Relaxed surfaces of PbRhPd5Mg5 (P4/nmm)

Miller indices refer to the conventional cell with roughly a = 4.6 Å, c = 18.6 Å. A slab's termination, or an adsorbate's site, needn't be the most stable one. Unless it was free, the lattice is the bulk crystal's, which may come from another functional.

A (001) slab (10 Mg, 2 Pb, 10 Pd and 2 Rh atoms), relaxed in r2SCAN:
24
Lattice="4.5173 0 0 0 4.5173 0 0 0 33.5067" pbc="T T F"
Pb 2.259 2.259 7.491
Pd 2.259 0 9.087
Rh 0 2.259 9.069
Mg 0 0 10.47
Mg 2.259 2.259 10.608
Pd 2.259 0 12.13
Pd 0 2.259 12.112
Mg 0 0 13.644
Mg 2.259 2.259 13.675
Pd 2.259 0 15.21
Pd 0 2.259 15.205
Mg 0 0 16.745
Mg 2.259 2.259 16.761
Pd 2.259 0 18.302
Pd 0 2.259 18.297
Mg 0 0 19.832
Mg 2.259 2.259 19.863
Pd 2.259 0 21.395
Pd 0 2.259 21.376
Mg 0 0 22.899
Mg 2.259 2.259 23.037
Rh 2.259 0 24.438
Pd 0 2.259 24.42
Pb 0 0 26.016

A (001) slab (10 Mg, 2 Pb, 10 Pd and 2 Rh atoms), relaxed in r2SCAN with the first 12 atoms held:
24
Lattice="4.5173 0 0 0 4.5173 0 0 0 31.7314" pbc="T T F"
Pd 2.259 0 12.145
Pd 0 2.259 12.133
Mg 0 0 13.669
Mg 2.259 2.259 13.669
Pd 2.259 0 15.215
Pd 0 2.259 15.215
Mg 0 0 16.753
Mg 2.259 2.259 16.753
Pd 2.259 0 18.292
Pd 0 2.259 18.292
Mg 0 0 19.837
Mg 2.259 2.259 19.837
Pb 0 0 7.179
Pb 2.259 2.259 7.179
Pd 2.259 0 9.088
Rh 0 2.259 9.054
Mg 0 0 10.536
Mg 2.259 2.259 10.536
Pd 0 2.259 21.35
Pd 2.259 0 21.354
Mg 0 0 22.952
Mg 2.259 2.259 22.952
Rh 2.259 0 24.183
Pd 0 2.259 24.268
